Relaxed crystal structures

GaNbO4 (C2/m), relaxed in r2SCANh:
{"group": "C2/m", "cell": {"a": 12.446, "b": 3.786, "c": 6.6, "beta": 107.87}, "sites": [["Ga", "4i", 0.1977, 0, 0.3159], ["Nb", "4i", 0.1036, 0, 0.7322], ["O", "4i", 0.0544, 0, 0.365], ["O", "4i", 0.1379, 0, 0.0158], ["O", "4i", 0.2589, 0, 0.6454], ["O", "4i", 0.3621, 0, 0.2977]]}

Ga8Nb7SbO32 (Cm), relaxed in r2SCANh:
{"group": "Cm", "cell": {"a": 13.176, "b": 7.589, "c": 12.155, "beta": 103.28}, "sites": [["Ga", "2a", 0, 0, 0], ["Ga", "2a", 0.1143, 0, 0.6027], ["Ga", "2a", 0.4979, 0, 0.9962], ["Ga", "2a", 0.6115, 0, 0.6072], ["Ga", "4b", 0.2489, 0.2547, 0.5001], ["Ga", "4b", 0.3673, 0.251, 0.1038], ["Nb", "2a", 0.2456, 0, 0.9063], ["Nb", "2a", 0.7433, 0, 0.9056], ["Nb", "2a", 0.8724, 0, 0.6999], ["Nb", "4b", 0.1222, 0.2507, 0.1979], ["Nb", "4b", 0.4938, 0.2495, 0.4056], ["Sb", "2a", 0.3632, 0, 0.6944], ["O", "2a", 0.0266, 0, 0.44], ["O", "2a", 0.0905, 0, 0.1628], ["O", "2a", 0.1188, 0, 0.9369], ["O", "2a", 0.2179, 0, 0.7431], ["O", "2a", 0.2551, 0, 0.5418], ["O", "2a", 0.3635, 0, 0.0598], ["O", "2a", 0.3982, 0, 0.8571], ["O", "2a", 0.4955, 0, 0.6657], ["O", "2a", 0.5255, 0, 0.4391], ["O", "2a", 0.5903, 0, 0.1644], ["O", "2a", 0.6189, 0, 0.9403], ["O", "2a", 0.7127, 0, 0.7479], ["O", "2a", 0.7516, 0, 0.5444], ["O", "2a", 0.865, 0, 0.061], ["O", "2a", 0.9023, 0, 0.8574], ["O", "2a", 0.9981, 0, 0.667], ["O", "4b", 0.0009, 0.2507, 0.0426], ["O", "4b", 0.1153, 0.2493, 0.5605], ["O", "4b", 0.153, 0.2497, 0.3562], ["O", "4b", 0.2471, 0.2502, 0.1637], ["O", "4b", 0.2745, 0.25, 0.9401], ["O", "4b", 0.3384, 0.2519, 0.6657], ["O", "4b", 0.3692, 0.2524, 0.4401], ["O", "4b", 0.4634, 0.2501, 0.2474]]}

Ga7Nb8BO32 (Cm), relaxed in r2SCANh:
{"group": "Cm", "cell": {"a": 13.133, "b": 7.499, "c": 12.111, "beta": 103.51}, "sites": [["Ga", "2a", 0, 0, 0], ["Ga", "2a", 0.1263, 0, 0.6144], ["Ga", "2a", 0.5047, 0, 0.0064], ["Ga", "4b", 0.255, 0.2601, 0.5063], ["Ga", "4b", 0.3716, 0.2551, 0.1112], ["Nb", "2a", 0.2471, 0, 0.911], ["Nb", "2a", 0.3853, 0, 0.7037], ["Nb", "2a", 0.7446, 0, 0.8992], ["Nb", "2a", 0.8828, 0, 0.6972], ["Nb", "4b", 0.0004, 0.2571, 0.412], ["Nb", "4b", 0.1264, 0.2478, 0.2053], ["B", "2a", 0.615, 0, 0.6321], ["O", "2a", 0.0155, 0, 0.6844], ["O", "2a", 0.0379, 0, 0.4676], ["O", "2a", 0.0991, 0, 0.1619], ["O", "2a", 0.1194, 0, 0.938], ["O", "2a", 0.225, 0, 0.7524], ["O", "2a", 0.2494, 0, 0.5527], ["O", "2a", 0.3667, 0, 0.0665], ["O", "2a", 0.4127, 0, 0.8599], ["O", "2a", 0.5141, 0, 0.6673], ["O", "2a", 0.5183, 0, 0.3901], ["O", "2a", 0.5906, 0, 0.1724], ["O", "2a", 0.6238, 0, 0.9426], ["O", "2a", 0.7043, 0, 0.7345], ["O", "2a", 0.7926, 0, 0.538], ["O", "2a", 0.8658, 0, 0.0596], ["O", "2a", 0.8997, 0, 0.8566], ["O", "4b", 0.0046, 0.2503, 0.0469], ["O", "4b", 0.1195, 0.3217, 0.5673], ["O", "4b", 0.1595, 0.2405, 0.3643], ["O", "4b", 0.2511, 0.2555, 0.1695], ["O", "4b", 0.2781, 0.2516, 0.939], ["O", "4b", 0.3494, 0.247, 0.6703], ["O", "4b", 0.3774, 0.226, 0.4492], ["O", "4b", 0.4691, 0.2821, 0.253]]}

Ga8Nb7PO32 (Cm), relaxed in r2SCANh:
{"group": "Cm", "cell": {"a": 13.219, "b": 7.468, "c": 12.086, "beta": 103.97}, "sites": [["Ga", "2a", 0, 0, 0], ["Ga", "2a", 0.1094, 0, 0.6046], ["Ga", "2a", 0.4898, 0, 0.9759], ["Ga", "2a", 0.6065, 0, 0.6079], ["Ga", "4b", 0.2568, 0.2492, 0.5063], ["Ga", "4b", 0.3704, 0.2468, 0.1009], ["Nb", "2a", 0.2386, 0, 0.8988], ["Nb", "2a", 0.7418, 0, 0.9038], ["Nb", "2a", 0.8696, 0, 0.6995], ["Nb", "4b", 0.1284, 0.2502, 0.1993], ["Nb", "4b", 0.4969, 0.2496, 0.4036], ["P", "2a", 0.376, 0, 0.6872], ["O", "2a", 0.0312, 0, 0.4393], ["O", "2a", 0.0868, 0, 0.1632], ["O", "2a", 0.1193, 0, 0.943], ["O", "2a", 0.1932, 0, 0.7469], ["O", "2a", 0.2754, 0, 0.5615], ["O", "2a", 0.3696, 0, 0.0498], ["O", "2a", 0.3911, 0, 0.8236], ["O", "2a", 0.4821, 0, 0.6582], ["O", "2a", 0.5312, 0, 0.4423], ["O", "2a", 0.603, 0, 0.1734], ["O", "2a", 0.6146, 0, 0.9313], ["O", "2a", 0.7102, 0, 0.744], ["O", "2a", 0.7578, 0, 0.5467], ["O", "2a", 0.8655, 0, 0.0615], ["O", "2a", 0.9002, 0, 0.8579], ["O", "2a", 0.9889, 0, 0.6578], ["O", "4b", 0.0037, 0.2564, 0.0386], ["O", "4b", 0.1188, 0.2487, 0.5626], ["O", "4b", 0.1592, 0.2404, 0.3599], ["O", "4b", 0.252, 0.2381, 0.1634], ["O", "4b", 0.2756, 0.2509, 0.9373], ["O", "4b", 0.3492, 0.2298, 0.6758], ["O", "4b", 0.3736, 0.2518, 0.44], ["O", "4b", 0.4675, 0.2436, 0.2455]]}

BiGa7Nb8O32 (Cm), relaxed in r2SCANh:
{"group": "Cm", "cell": {"a": 13.353, "b": 7.577, "c": 12.481, "beta": 103.63}, "sites": [["Bi", "2a", 0, 0, 0], ["Ga", "2a", 0.1096, 0, 0.6131], ["Ga", "2a", 0.4913, 0, 0.0028], ["Ga", "2a", 0.6067, 0, 0.6102], ["Ga", "4b", 0.2402, 0.2474, 0.5079], ["Ga", "4b", 0.3544, 0.2463, 0.1178], ["Nb", "2a", 0.2481, 0, 0.904], ["Nb", "2a", 0.3642, 0, 0.7011], ["Nb", "2a", 0.7327, 0, 0.9081], ["Nb", "2a", 0.8625, 0, 0.6952], ["Nb", "4b", 0.1161, 0.2518, 0.2182], ["Nb", "4b", 0.4835, 0.2509, 0.4152], ["O", "2a", 0.0152, 0, 0.4502], ["O", "2a", 0.082, 0, 0.1895], ["O", "2a", 0.1153, 0, 0.8999], ["O", "2a", 0.2162, 0, 0.7465], ["O", "2a", 0.2454, 0, 0.5498], ["O", "2a", 0.3482, 0, 0.0667], ["O", "2a", 0.4006, 0, 0.8605], ["O", "2a", 0.4856, 0, 0.6645], ["O", "2a", 0.5168, 0, 0.4496], ["O", "2a", 0.5984, 0, 0.2079], ["O", "2a", 0.613, 0, 0.9518], ["O", "2a", 0.694, 0, 0.7543], ["O", "2a", 0.7415, 0, 0.5508], ["O", "2a", 0.8493, 0, 0.0708], ["O", "2a", 0.8796, 0, 0.8471], ["O", "2a", 0.9895, 0, 0.6709], ["O", "4b", 0.1063, 0.2485, 0.5688], ["O", "4b", 0.1433, 0.242, 0.3718], ["O", "4b", 0.2348, 0.2423, 0.1732], ["O", "4b", 0.2718, 0.2523, 0.9444], ["O", "4b", 0.3325, 0.2493, 0.6669], ["O", "4b", 0.3602, 0.2519, 0.4492], ["O", "4b", 0.4517, 0.2493, 0.2604], ["O", "4b", 0.4968, 0.2221, 0.0683]]}

BiGa7Nb8O32 (P1), no spin, relaxed in r2SCANh:
{"group": "P1", "cell": {"a": 7.718, "b": 7.566, "c": 12.444, "alpha": 90.99, "beta": 101.75, "gamma": 59.67}, "sites": [["Bi", "1a", 0.0014, -0.012, -0.0061], ["Ga", "1a", 0.2152, 0.8956, 0.6138], ["Ga", "1a", 0.9803, 0.4924, 0], ["Ga", "1a", 0.2144, 0.3948, 0.6118], ["Ga", "1a", 0.4782, 0.0073, 0.5067], ["Ga", "1a", 0.4786, 0.5133, 0.507], ["Ga", "1a", 0.7173, 0.879, 0.113], ["Ga", "1a", 0.715, 0.3951, 0.1265], ["Nb", "1a", 0.4883, 0.7642, 0.904], ["Nb", "1a", 0.7255, 0.6386, 0.701], ["Nb", "1a", 0.4657, 0.2709, 0.9089], ["Nb", "1a", 0.7194, 0.1448, 0.6967], ["Nb", "1a", 0.2409, 0.1196, 0.2157], ["Nb", "1a", 0.2296, 0.6232, 0.2177], ["Nb", "1a", 0.9677, 0.7671, 0.4155], ["Nb", "1a", 0.9693, 0.2651, 0.4162], ["O", "1a", 0.0283, 0.9859, 0.4527], ["O", "1a", 0.1644, 0.9081, 0.1817], ["O", "1a", 0.2419, 0.9656, 0.9164], ["O", "1a", 0.4242, 0.7942, 0.7477], ["O", "1a", 0.4888, 0.759, 0.5507], ["O", "1a", 0.6981, 0.6324, 0.063], ["O", "1a", 0.7954, 0.5937, 0.8599], ["O", "1a", 0.9712, 0.5149, 0.6662], ["O", "1a", 0.0355, 0.4825, 0.4494], ["O", "1a", 0.2051, 0.3853, 0.2102], ["O", "1a", 0.2259, 0.3707, 0.9508], ["O", "1a", 0.3949, 0.2917, 0.7536], ["O", "1a", 0.4819, 0.2565, 0.55], ["O", "1a", 0.7009, 0.1708, 0.0649], ["O", "1a", 0.7565, 0.1663, 0.8479], ["O", "1a", 0.9769, 0.0128, 0.6745], ["O", "1a", 0.209, 0.1459, 0.568], ["O", "1a", 0.2125, 0.6462, 0.5702], ["O", "1a", 0.29, 0.0839, 0.3698], ["O", "1a", 0.2825, 0.6147, 0.3719], ["O", "1a", 0.4815, -0.0078, 0.1716], ["O", "1a", 0.4733, 0.5133, 0.1788], ["O", "1a", 0.5861, 0.968, 0.951], ["O", "1a", 0.4737, 0.5229, 0.9294], ["O", "1a", 0.6684, 0.9174, 0.6734], ["O", "1a", 0.6585, 0.424, 0.6605], ["O", "1a", 0.7217, 0.8904, 0.4513], ["O", "1a", 0.7183, 0.3923, 0.446], ["O", "1a", 0.9027, 0.7997, 0.2604], ["O", "1a", 0.9128, 0.2939, 0.2611], ["O", "1a", 0.9937, 0.7056, 0.0732], ["O", "1a", 1.007, 0.2568, 0.0647]]}

InGa7Nb8O32 (Cm), relaxed in r2SCANh:
{"group": "Cm", "cell": {"a": 13.301, "b": 7.583, "c": 12.282, "beta": 103.2}, "sites": [["In", "2a", 0, 0, 0], ["Ga", "2a", 0.1163, 0, 0.6084], ["Ga", "2a", 0.4987, 0, 0.0027], ["Ga", "2a", 0.6148, 0, 0.6069], ["Ga", "4b", 0.2475, 0.2485, 0.5033], ["Ga", "4b", 0.3648, 0.2484, 0.1108], ["Nb", "2a", 0.2505, 0, 0.9057], ["Nb", "2a", 0.3711, 0, 0.6997], ["Nb", "2a", 0.7413, 0, 0.9067], ["Nb", "2a", 0.8695, 0, 0.6952], ["Nb", "4b", 0.1231, 0.2514, 0.2072], ["Nb", "4b", 0.4919, 0.2504, 0.4103], ["O", "2a", 0.024, 0, 0.4446], ["O", "2a", 0.0912, 0, 0.1746], ["O", "2a", 0.1247, 0, 0.9309], ["O", "2a", 0.2168, 0, 0.7482], ["O", "2a", 0.2504, 0, 0.5459], ["O", "2a", 0.362, 0, 0.0642], ["O", "2a", 0.4051, 0, 0.8582], ["O", "2a", 0.4939, 0, 0.664], ["O", "2a", 0.5244, 0, 0.4443], ["O", "2a", 0.5968, 0, 0.181], ["O", "2a", 0.6195, 0, 0.9462], ["O", "2a", 0.7072, 0, 0.75], ["O", "2a", 0.7491, 0, 0.5459], ["O", "2a", 0.8587, 0, 0.0663], ["O", "2a", 0.8932, 0, 0.8497], ["O", "2a", 0.9959, 0, 0.6669], ["O", "4b", 0.0022, 0.2637, 0.0543], ["O", "4b", 0.1134, 0.2494, 0.5645], ["O", "4b", 0.1514, 0.2478, 0.3632], ["O", "4b", 0.2456, 0.246, 0.1696], ["O", "4b", 0.2782, 0.2517, 0.9421], ["O", "4b", 0.3387, 0.2491, 0.6647], ["O", "4b", 0.3679, 0.2508, 0.4442], ["O", "4b", 0.4617, 0.2503, 0.2537]]}

ScGa7Nb8O32 (Cm), relaxed in r2SCANh:
{"group": "Cm", "cell": {"a": 13.273, "b": 7.589, "c": 12.233, "beta": 103.31}, "sites": [["Sc", "2a", 0, 0, 0], ["Ga", "2a", 0.1156, 0, 0.606], ["Ga", "2a", 0.4987, 0, 0.0027], ["Ga", "2a", 0.6149, 0, 0.6052], ["Ga", "4b", 0.2471, 0.2488, 0.5013], ["Ga", "4b", 0.364, 0.2492, 0.1078], ["Nb", "2a", 0.2485, 0, 0.9046], ["Nb", "2a", 0.371, 0, 0.6985], ["Nb", "2a", 0.7417, 0, 0.9061], ["Nb", "2a", 0.8695, 0, 0.6953], ["Nb", "4b", 0.1216, 0.2507, 0.2032], ["Nb", "4b", 0.4916, 0.2503, 0.4079], ["O", "2a", 0.0236, 0, 0.4422], ["O", "2a", 0.09, 0, 0.1694], ["O", "2a", 0.1225, 0, 0.9319], ["O", "2a", 0.2155, 0, 0.7469], ["O", "2a", 0.2498, 0, 0.544], ["O", "2a", 0.3629, 0, 0.0626], ["O", "2a", 0.4047, 0, 0.8569], ["O", "2a", 0.4941, 0, 0.6627], ["O", "2a", 0.5238, 0, 0.4416], ["O", "2a", 0.5946, 0, 0.175], ["O", "2a", 0.6192, 0, 0.9441], ["O", "2a", 0.7085, 0, 0.7484], ["O", "2a", 0.7488, 0, 0.544], ["O", "2a", 0.8589, 0, 0.0638], ["O", "2a", 0.8958, 0, 0.8512], ["O", "2a", 0.9954, 0, 0.6652], ["O", "4b", 0.0015, 0.2594, 0.0498], ["O", "4b", 0.113, 0.2496, 0.5625], ["O", "4b", 0.1507, 0.2484, 0.3601], ["O", "4b", 0.2449, 0.246, 0.167], ["O", "4b", 0.2769, 0.2508, 0.9407], ["O", "4b", 0.3385, 0.2494, 0.6637], ["O", "4b", 0.3674, 0.2506, 0.4419], ["O", "4b", 0.4613, 0.251, 0.2505]]}

Ga7AlNb8O32 (Cm), relaxed in r2SCANh:
{"group": "Cm", "cell": {"a": 13.165, "b": 7.567, "c": 12.128, "beta": 103.26}, "sites": [["Ga", "2a", 0, 0, 0], ["Ga", "2a", 0.1195, 0, 0.6054], ["Ga", "2a", 0.5008, 0, 0.0003], ["Ga", "4b", 0.2505, 0.2498, 0.5013], ["Ga", "4b", 0.3687, 0.2505, 0.1047], ["Al", "2a", 0.6191, 0, 0.6016], ["Nb", "2a", 0.2453, 0, 0.9056], ["Nb", "2a", 0.3775, 0, 0.6977], ["Nb", "2a", 0.7443, 0, 0.9028], ["Nb", "2a", 0.8733, 0, 0.6979], ["Nb", "4b", 0.1239, 0.2499, 0.1993], ["Nb", "4b", 0.4964, 0.2496, 0.4081], ["O", "2a", 0.0288, 0, 0.4418], ["O", "2a", 0.0914, 0, 0.1657], ["O", "2a", 0.1202, 0, 0.94], ["O", "2a", 0.216, 0, 0.7479], ["O", "2a", 0.2534, 0, 0.5435], ["O", "2a", 0.3665, 0, 0.061], ["O", "2a", 0.4059, 0, 0.8558], ["O", "2a", 0.5019, 0, 0.6612], ["O", "2a", 0.5306, 0, 0.4464], ["O", "2a", 0.5921, 0, 0.1648], ["O", "2a", 0.6207, 0, 0.9401], ["O", "2a", 0.711, 0, 0.7439], ["O", "2a", 0.7495, 0, 0.5445], ["O", "2a", 0.8663, 0, 0.0613], ["O", "2a", 0.9029, 0, 0.8561], ["O", "2a", 0.9985, 0, 0.6646], ["O", "4b", 0.0029, 0.2498, 0.0437], ["O", "4b", 0.117, 0.253, 0.5642], ["O", "4b", 0.1544, 0.2505, 0.3579], ["O", "4b", 0.2487, 0.2492, 0.1647], ["O", "4b", 0.2774, 0.2506, 0.939], ["O", "4b", 0.343, 0.2494, 0.6644], ["O", "4b", 0.3711, 0.2508, 0.4416], ["O", "4b", 0.4651, 0.2479, 0.2494]]}

Ga8TaNb7O32 (Cm), relaxed in r2SCANh:
{"group": "Cm", "cell": {"a": 13.196, "b": 7.573, "c": 12.168, "beta": 103.19}, "sites": [["Ga", "2a", 0, 0, 0], ["Ga", "2a", 0.1175, 0, 0.6044], ["Ga", "2a", 0.4995, 0, 0.9993], ["Ga", "2a", 0.6171, 0, 0.6054], ["Ga", "4b", 0.2496, 0.2509, 0.4999], ["Ga", "4b", 0.3681, 0.2501, 0.1046], ["Ta", "2a", 0.3715, 0, 0.698], ["Nb", "2a", 0.2451, 0, 0.906], ["Nb", "2a", 0.7447, 0, 0.906], ["Nb", "2a", 0.8731, 0, 0.6989], ["Nb", "4b", 0.1231, 0.2501, 0.1985], ["Nb", "4b", 0.4946, 0.2499, 0.4059], ["O", "2a", 0.0269, 0, 0.4402], ["O", "2a", 0.0911, 0, 0.1641], ["O", "2a", 0.1201, 0, 0.9398], ["O", "2a", 0.2153, 0, 0.7473], ["O", "2a", 0.253, 0, 0.5436], ["O", "2a", 0.3653, 0, 0.0612], ["O", "2a", 0.4034, 0, 0.8568], ["O", "2a", 0.4975, 0, 0.6636], ["O", "2a", 0.5268, 0, 0.4398], ["O", "2a", 0.5909, 0, 0.1645], ["O", "2a", 0.6201, 0, 0.9406], ["O", "2a", 0.7143, 0, 0.7481], ["O", "2a", 0.7521, 0, 0.5436], ["O", "2a", 0.8657, 0, 0.0612], ["O", "2a", 0.9037, 0, 0.8568], ["O", "2a", 0.998, 0, 0.6647], ["O", "4b", 0.0021, 0.2501, 0.0433], ["O", "4b", 0.1159, 0.2498, 0.5611], ["O", "4b", 0.1536, 0.2498, 0.3565], ["O", "4b", 0.2477, 0.2503, 0.1641], ["O", "4b", 0.2767, 0.2499, 0.9401], ["O", "4b", 0.3409, 0.2503, 0.6649], ["O", "4b", 0.37, 0.2503, 0.4405], ["O", "4b", 0.4641, 0.2502, 0.248]]}
